Relaxed surfaces of AgSiCuBeTe4 (I-4)

Miller indices refer to the conventional cell with roughly a = 6.0 Å, c = 11.4 Å. A slab's termination, or an adsorbate's site, needn't be the most stable one. Unless it was free, the lattice is the bulk crystal's, which may come from another functional.

A (101) slab (3 Ag, 3 Be, 3 Cu, 3 Si and 12 Te atoms), relaxed in r2SCAN+rVV10 with the first 10 atoms held:
24
Lattice="6.0377 0 0 -3.0188 6.4831 0 0 0 29.6954" pbc="T T F"
Te 1.47 5.808 11.809
Ag 3.019 3.672 12.543
Te 1.375 1.58 13.193
Cu 0 6.21 13.879
Te -1.47 4.276 14.719
Si 0 2.266 15.215
Te 4.663 0.211 15.795
Be 3.019 4.805 16.551
Te 1.47 2.996 17.152
Ag 3.019 0.86 17.886
Te 0.92 4.232 7.595
Ag 3.021 5.689 7.992
Cu 2.698 3.001 8.927
Te 1.636 0.67 9.383
Si 0.056 5.081 9.839
Te -1.361 3.052 10.459
Be 0.008 1.116 11.224
Te -1.67 5.245 18.504
Cu 0.066 3.495 19.268
Te 4.658 1.493 19.977
Si 3.02 5.889 20.58
Be 2.646 1.828 21.177
Te 1.546 3.957 21.301
Te 1.56 0.09 22.366

A (110) slab (6 Ag, 6 Be, 6 Cu, 6 Si and 24 Te atoms), relaxed in r2SCAN+rVV10:
48
Lattice="8.5386 0 0 0 11.4748 0 0 0 27.2079" pbc="T T F"
Te 4.611 10.186 7.186
Te 0.147 4.169 7.446
Cu 2.988 8.671 8.149
Te 6.689 7.553 8.811
Te 2.53 1.592 8.877
Si 8.396 5.804 9.271
Be 0.431 2.873 9.356
Si 4.373 11.322 9.352
Te 6.266 1.606 9.49
Te 2.09 7.037 9.71
Ag 0.213 0.517 9.851
Ag 4.749 6.126 9.928
Cu 1.924 2.714 11.136
Cu 6.35 8.372 11.214
Te 8.35 4.249 11.381
Te 4.219 9.815 11.378
Te 0.025 9.836 11.529
Be 6.314 2.774 11.605
Te 4.235 4.08 11.631
Be 2.124 8.559 11.592
Ag 4.193 0.037 13.482
Te 1.939 1.544 13.482
Te 6.289 7.195 13.528
Si 4.275 5.627 13.646
Si 8.533 11.365 13.562
Te 6.519 1.457 13.68
Ag 0.076 5.774 13.726
Te 2.33 7.281 13.726
Be 2.145 2.822 15.616
Be 6.494 8.511 15.603
Te 0.034 9.817 15.577
Te 4.244 4.099 15.679
Te 0.05 4.078 15.83
Te 4.458 9.987 15.827
Cu 6.458 2.634 15.994
Cu 2.345 8.451 16.072
Ag 8.059 0.389 17.28
Ag 4.056 6.254 17.357
Te 2.18 1.3 17.498
Te 6.542 7.344 17.718
Si 4.412 0.066 17.937
Si 8.435 5.584 17.856
Be 3.838 8.611 17.852
Te 1.739 7.329 18.331
Te 6.119 1.816 18.397
Cu 1.281 2.934 19.059
Te 4.122 9.907 19.762
Te 8.197 4.448 20.021

A (101) slab (6 Ag, 6 Be, 6 Cu, 6 Si and 24 Te atoms), relaxed in r2SCAN+rVV10 with the first 22 atoms held:
48
Lattice="7.1515 0 0 -2.0542 10.9468 0 0 0 30.4296" pbc="T T F"
Te 0.041 1.689 11.809
Te 2.59 7.162 11.809
Ag 4.603 1.187 12.543
Ag 0 6.66 12.543
Te 3.401 3.56 13.193
Te -1.202 9.034 13.193
Cu 1.027 2.852 13.879
Cu 3.576 8.325 13.879
Te -0.106 5.001 14.719
Te 2.443 10.475 14.719
Si 4.603 4.517 15.215
Si 0 9.99 15.215
Te 0.772 1.157 15.795
Te 3.32 6.63 15.795
Be 5.63 0.709 16.551
Be 1.027 6.182 16.551
Te 4.644 2.876 17.152
Te 0.041 8.349 17.152
Ag 2.054 2.374 17.886
Ag 4.603 7.847 17.886
Te 0.853 4.747 18.536
Te 3.401 10.22 18.536
Te 5.929 2.86 7.707
Te 1.576 7.746 7.755
Ag 6.373 0.345 8.065
Cu 3.97 1.951 9.079
Cu -0.479 7.253 9.068
Te 2.404 3.958 9.256
Te 5.027 9.185 9.413
Si 0.026 3.351 9.847
Si 2.52 8.692 9.78
Te 1.292 10.877 10.432
Te 5.841 5.408 10.534
Be 3.503 5.001 11.149
Be -1.013 10.499 11.177
Cu 5.671 3.957 19.25
Cu 1.068 9.329 19.259
Te 1.979 0.626 19.998
Te 4.406 6.097 20.01
Si 6.624 0.326 20.554
Si 1.965 5.623 20.614
Be 3.13 2.305 21.215
Be 5.455 7.763 21.233
Te 5.52 2.465 21.353
Te 0.694 7.719 21.366
Ag 2.053 10.168 21.569
Te 1.996 3.969 22.453
Te 4.608 9.627 22.485

A (102) slab (5 Ag, 5 Be, 5 Cu, 5 Si and 20 Te atoms), relaxed in r2SCAN+rVV10 with the first 8 atoms held:
40
Lattice="6.0377 0 0 0 16.6579 0 0 0 23.0032" pbc="T T F"
Te 1.644 3.584 11.359
Te 1.375 11.856 11.413
Be 3.019 1.552 11.469
Si 3.019 5.716 11.469
Cu 3.019 9.881 11.469
Ag 3.019 14.045 11.469
Te 1.47 16.304 11.458
Te 1.548 7.779 11.644
Te 1.81 7.962 6.916
Te 1.146 4.271 6.96
Te 1.252 16.208 7.199
Te 1.361 12.032 7.434
Ag 2.309 2.017 7.893
Be 2.553 5.845 7.873
Si 2.672 10.001 7.956
Cu 2.531 14.202 8.006
Cu 0.173 3.622 9.234
Ag 0.211 7.784 9.224
Te 4.663 14.101 9.295
Si 0.009 16.258 9.329
Te 4.429 5.655 9.351
Te 4.542 1.641 9.507
Te 4.601 10.06 9.468
Be 5.995 12.123 9.454
Te 4.453 1.484 13.475
Te 4.491 5.752 13.545
Te 4.634 9.721 13.485
Si 6.012 11.832 13.558
Cu 0.023 16.127 13.551
Be 0.051 7.681 13.657
Te 4.634 13.998 13.663
Ag 0.396 3.675 13.82
Be 2.616 13.943 14.852
Cu 2.425 5.494 15.029
Si 2.587 1.434 15.102
Ag 2.492 9.491 15.149
Te 1.414 12.033 15.607
Te 1.514 15.929 15.675
Te 0.971 7.386 15.806
Te 1.744 3.376 16.261

A (103) slab (8 Ag, 8 Be, 8 Cu, 8 Si and 32 Te atoms), relaxed in r2SCAN+rVV10 with the first 22 atoms held:
64
Lattice="11.1379 0 0 3.273 11.6234 0 0 0 27.3245" pbc="T T F"
Te 4.3 0.497 11.567
Te 5.936 6.309 11.567
Ag 7.547 4.147 12.047
Ag 9.184 9.959 12.047
Te 10.102 5.037 12.475
Te 11.738 10.848 12.475
Be 11.48 3.04 12.854
Be 13.116 8.852 12.854
Te 2.654 3.817 13.141
Te 4.29 9.629 13.141
Si 4.274 1.933 13.662
Si 5.911 7.744 13.662
Te 6.588 2.809 14.235
Te 8.225 8.62 14.235
Cu 8.207 0.825 14.47
Cu 9.843 6.637 14.47
Te 10.528 1.88 14.799
Te 12.165 7.692 14.799
Ag 2.638 5.53 15.278
Ag 4.274 11.341 15.278
Te 3.556 0.607 15.706
Te 5.192 6.419 15.706
Te 5.123 0.21 7.885
Te 6.466 5.574 7.932
Te 12.389 10.936 8.22
Te 11.018 4.813 8.298
Si 2.711 0.205 8.607
Cu 8.547 4.395 8.633
Ag 1.528 2.502 8.786
Cu 10.049 10.168 8.794
Te 4.205 3.979 8.988
Te 5.443 9.362 8.991
Ag 2.775 9.022 9.291
Be 5.305 1.889 9.62
Be 6.888 7.32 9.578
Te 9.176 8.114 9.888
Te 7.627 2.451 9.961
Si 9.155 0.507 10.395
Si 10.849 6.228 10.351
Te 13.134 7.149 11.035
Cu 5.284 10.993 11.002
Te 11.442 1.375 11.088
Cu 3.665 5.141 11.167
Be 6.454 4.384 16.134
Be 8.21 10.182 16.055
Te 8.807 5.208 16.413
Te 10.544 11.006 16.388
Si 10.367 3.266 16.913
Si 12.189 9.126 16.901
Te 1.654 3.959 17.354
Te 3.422 9.923 17.474
Cu 3.436 2.042 17.836
Cu 5.009 7.922 17.785
Ag 9.211 7.364 18.028
Te 7.255 9.302 18.119
Te 5.451 3.65 18.262
Be 2.118 5.965 18.49
Ag 6.79 0.973 18.633
Be 0.238 0.307 18.713
Te 9.603 1.92 18.935
Te 11.725 7.752 18.986
Si 4.443 0.085 19.05
Te 4.313 6.051 19.388
Te 2.237 0.988 19.91
